Relaxed point defects in AgInZn2S4 (I-42m)

Each is one defect in a periodic cell, named by the atoms that it adds and removes. Nearby atoms may have rearranged, and its site needn't be the most stable one. Unless it was free, the lattice is the bulk crystal's, which may come from another functional.

Li in place of one Zn atom (Ag6In6LiS24Zn11, charge +1), relaxed in r2SCAN:
48
Lattice="2.7928 -8.3785 -5.6224 2.7928 8.3785 -5.6224 8.3785 -2.7928 5.6224" pbc="T T T"
Zn 5.601 -2.727 -8.567
Zn 8.707 -0.409 -7.984
Li 5.665 2.694 -7.839
S 4.186 -4.098 -7.348
S 6.892 -1.397 -7.111
S 4.084 1.228 -7.041
In 5.505 -5.385 -5.745
Ag 8.377 -2.79 -5.558
In 11.338 -0.184 -5.634
Ag 8.303 2.657 -5.594
Ag 2.814 2.822 -5.617
In 5.643 5.552 -5.595
In 5.491 -0.045 -5.537
S 3.563 -6.35 -4.399
S 12.534 -4.145 -4.153
S 6.917 -4.247 -4.077
S 9.844 -1.363 -4.073
S 4.233 4.222 -4.1
S 4.169 -1.443 -4.014
S 6.898 1.339 -4.036
Zn 8.334 5.515 -2.921
Zn 8.333 -5.644 -2.833
Zn 11.131 -2.871 -2.755
Zn 2.812 0.048 -2.831
Zn 8.424 0.044 -2.834
Zn 5.555 2.795 -2.77
Zn 5.635 -2.761 -2.748
Zn 10.895 3.241 -2.43
S 9.676 -4.244 -1.521
S 1.506 -1.373 -1.474
S 7.074 -1.367 -1.535
S 4.099 1.466 -1.484
S 9.783 1.48 -1.516
S 6.986 4.186 -1.538
S 7.075 -7.074 -1.406
S 4.325 -4.084 -1.404
Ag 11.197 -5.547 -0.057
Ag 5.595 0.025 -0.069
In 8.398 -2.778 -0.008
In 8.333 2.817 0.019
S 10.495 -7.615 1.281
S 6.99 -4.214 1.462
S 4.186 -1.374 1.513
S 9.766 -1.418 1.515
S 6.97 1.42 1.5
Zn 8.374 0.007 2.728
S 6.955 -1.454 3.902
Ag 8.348 -2.778 5.526

Li in place of one Zn atom (Ag16In16LiS64Zn31, charge -1), relaxed in r2SCAN:
128
Lattice="11.1713 11.1713 0 -11.1713 11.1713 0 0 11.1713 11.2448" pbc="T T T"
In -2.789 2.831 0.033
Ag 0.002 5.561 0.012
In 2.789 8.373 0.006
In -8.388 13.922 0.034
In -2.791 19.549 0.004
Ag -0.004 22.349 0.017
S -1.463 4.216 1.515
S -4.189 7.027 1.524
S 1.419 7.014 1.536
S -6.997 9.741 1.53
S -1.426 9.756 1.526
S 4.163 9.759 1.533
S -9.726 12.555 1.52
S -4.17 12.598 1.53
S 1.417 12.598 1.528
S 6.993 12.593 1.527
S -7.007 15.344 1.531
S -1.428 15.339 1.531
S 4.157 15.339 1.533
S -4.175 18.176 1.528
S 1.415 18.182 1.526
S -1.435 20.924 1.538
Li -0.001 2.804 2.806
Zn -2.79 5.598 2.776
Zn -5.586 8.385 2.809
Zn -0.005 8.376 2.813
Zn 5.587 8.384 2.813
Zn -8.388 11.178 2.777
Zn -2.796 11.174 2.807
Zn 2.794 11.178 2.815
Zn -5.596 13.977 2.81
Zn 0 13.97 2.811
Zn 5.597 13.965 2.811
Zn -8.376 16.762 2.846
Zn -2.798 16.763 2.813
Zn 2.791 16.766 2.809
Zn 0.004 19.568 2.812
Zn -2.8 22.354 2.845
S -1.372 6.97 4.093
S -4.206 9.801 4.093
S 1.375 9.806 4.093
S -6.954 12.546 4.085
S -1.367 12.546 4.09
S 4.217 12.547 4.097
S -9.749 15.424 4.104
S -4.208 15.39 4.098
S 1.374 15.39 4.094
S 6.963 15.395 4.085
S -1.367 18.132 4.09
S 4.214 18.136 4.09
S -6.938 18.151 4.097
S -4.225 20.958 4.097
S 1.38 20.968 4.094
S -1.409 23.685 4.097
In -5.591 11.173 5.616
In 0.001 11.168 5.629
Ag -2.793 13.953 5.629
Ag 2.79 13.953 5.63
In -11.131 16.747 5.589
In 5.589 16.75 5.616
In -5.594 16.755 5.627
In -0.004 16.756 5.629
Ag -8.382 19.538 5.628
Ag -2.79 19.543 5.628
Ag 2.785 19.544 5.623
Ag 8.385 19.537 5.625
In -5.578 22.34 5.627
In -0.043 22.346 5.588
Ag -2.774 25.124 5.608
Ag 2.773 25.131 5.61
S 1.353 23.704 7.142
S -1.366 26.577 7.14
S -1.38 9.809 7.162
S -4.223 12.546 7.157
S 1.362 12.549 7.163
S -6.967 15.387 7.156
S -1.377 15.389 7.159
S 4.211 15.391 7.154
S -9.811 18.143 7.165
S -4.22 18.132 7.157
S 1.369 18.129 7.163
S 6.951 18.133 7.157
S -6.963 20.977 7.155
S -1.372 20.965 7.164
S 4.208 20.975 7.155
S -4.215 23.722 7.157
Zn 0.002 8.387 8.436
Zn -2.789 11.191 8.446
Zn -5.589 13.974 8.431
Zn 5.585 13.966 8.431
Zn -8.381 16.771 8.426
Zn -2.799 16.761 8.442
Zn 2.791 16.751 8.444
Zn 8.391 16.76 8.422
Zn -5.588 19.556 8.434
Zn -0.006 19.554 8.436
Zn 5.584 19.556 8.433
Zn -2.79 22.343 8.427
Zn -8.373 22.353 8.442
Zn 2.78 22.353 8.422
Zn -0.002 25.143 8.408
Zn -0.003 13.972 8.458
S -1.433 12.61 9.727
S -4.173 15.336 9.702
S 1.44 15.33 9.724
S -7.005 18.184 9.714
S -1.414 18.179 9.712
S 4.169 18.183 9.712
S -9.751 20.932 9.711
S -4.16 20.926 9.712
S 1.427 20.923 9.71
S 7.011 20.925 9.709
S -6.994 23.775 9.706
S -1.416 23.771 9.707
S 4.165 23.765 9.706
S -4.156 26.514 9.703
S 1.424 26.511 9.705
S -1.417 29.356 9.712
In -2.794 19.539 11.241
In -8.381 19.557 11.242
Ag -5.594 22.334 11.241
Ag -0.001 22.334 11.235
Ag 5.588 22.337 11.243
In -2.796 25.13 11.239
In 2.794 25.136 11.238
Ag -5.592 27.906 11.242
Ag 0.001 27.919 11.239
Ag 5.584 27.916 11.241
